Relaxed point defects in In4As3P (Pmm2)

Each is one defect in a periodic cell, named by the atoms that it adds and removes. Nearby atoms may have rearranged, and its site needn't be the most stable one. Unless it was free, the lattice is the bulk crystal's, which may come from another functional.

One interstitial Zn atom (As24In32P8Zn), relaxed in r2SCAN+rVV10 with the lattice free:
65
Lattice="0 0 12.118 8.5602 8.5654 -6.059 -8.5602 8.5654 6.059" pbc="T T T"
As 6.428 8.567 -4.549
As 4.288 6.398 -1.504
As 4.288 10.736 -1.504
In 4.278 8.567 -0.021
In 8.557 8.567 -0.035
In -0.003 4.243 0.092
In 4.268 4.275 0.058
In -0.003 8.567 0.053
In -0.003 12.891 0.092
P 2.147 4.267 1.516
As -2.164 8.567 1.536
As 2.158 8.567 1.536
As 6.422 8.567 1.506
P 2.147 12.867 1.516
In -2.143 2.182 3.002
In 2.136 2.182 3.002
In -2.159 6.358 2.995
In 2.153 6.358 2.995
In -2.159 10.776 2.995
In 2.153 10.776 2.995
In -2.143 14.952 3.002
In 2.136 14.952 3.002
As -0.003 2.169 4.534
As -4.301 6.384 4.519
As -0.003 6.377 4.508
As 4.295 6.384 4.519
As -4.301 10.75 4.519
As 4.295 10.75 4.519
As -0.003 10.756 4.508
As -0.003 14.965 4.534
In -0.003 8.567 5.948
In -4.329 8.567 5.989
In 4.322 8.567 5.989
In 8.557 8.567 6.02
In -4.292 4.293 6.117
In -0.003 4.283 6.103
In 4.286 4.293 6.117
In 4.286 12.841 6.117
In -0.003 12.85 6.103
P -2.141 4.274 7.538
P 2.134 4.274 7.538
As -2.157 8.567 7.549
As 2.151 8.567 7.549
P -2.141 12.859 7.538
P 2.134 12.859 7.538
As -6.435 8.567 7.569
In -2.133 2.193 9.042
In 2.127 2.193 9.042
In -2.133 14.94 9.042
In 2.127 14.94 9.042
In -2.189 6.329 9.054
In 2.182 6.329 9.054
Zn -0.003 8.567 9.089
In -2.189 10.804 9.054
In 2.182 10.804 9.054
As -0.003 2.166 10.588
As -4.294 6.398 10.614
As -0.003 6.384 10.607
As -4.294 10.736 10.614
As -0.003 10.75 10.607
As -0.003 14.967 10.588
In -4.284 8.567 12.097
P -2.153 4.267 13.634
As -6.428 8.567 13.624
P -2.153 12.867 13.634
